Relaxed crystal structures

Fe2IrSi (P-43m), relaxed in r2SCAN:
{"group": "P-43m", "cell": {"a": 5.781}, "sites": [["Fe", "1a", 0, 0, 0], ["Fe", "3d", 0.5, 0, 0], ["Fe", "4e", 0.2342, 0.2342, 0.2342], ["Ir", "1b", 0.5, 0.5, 0.5], ["Ir", "3c", 0, 0.5, 0.5], ["Si", "4e", 0.7552, 0.7552, 0.7552]]}

Fe2CoSi (P-43m), relaxed in r2SCAN:
{"group": "P-43m", "cell": {"a": 5.585}, "sites": [["Fe", "1a", 0, 0, 0], ["Fe", "3d", 0.5, 0, 0], ["Fe", "4e", 0.2491, 0.2491, 0.2491], ["Co", "1b", 0.5, 0.5, 0.5], ["Co", "3c", 0, 0.5, 0.5], ["Si", "4e", 0.7473, 0.7473, 0.7473]]}
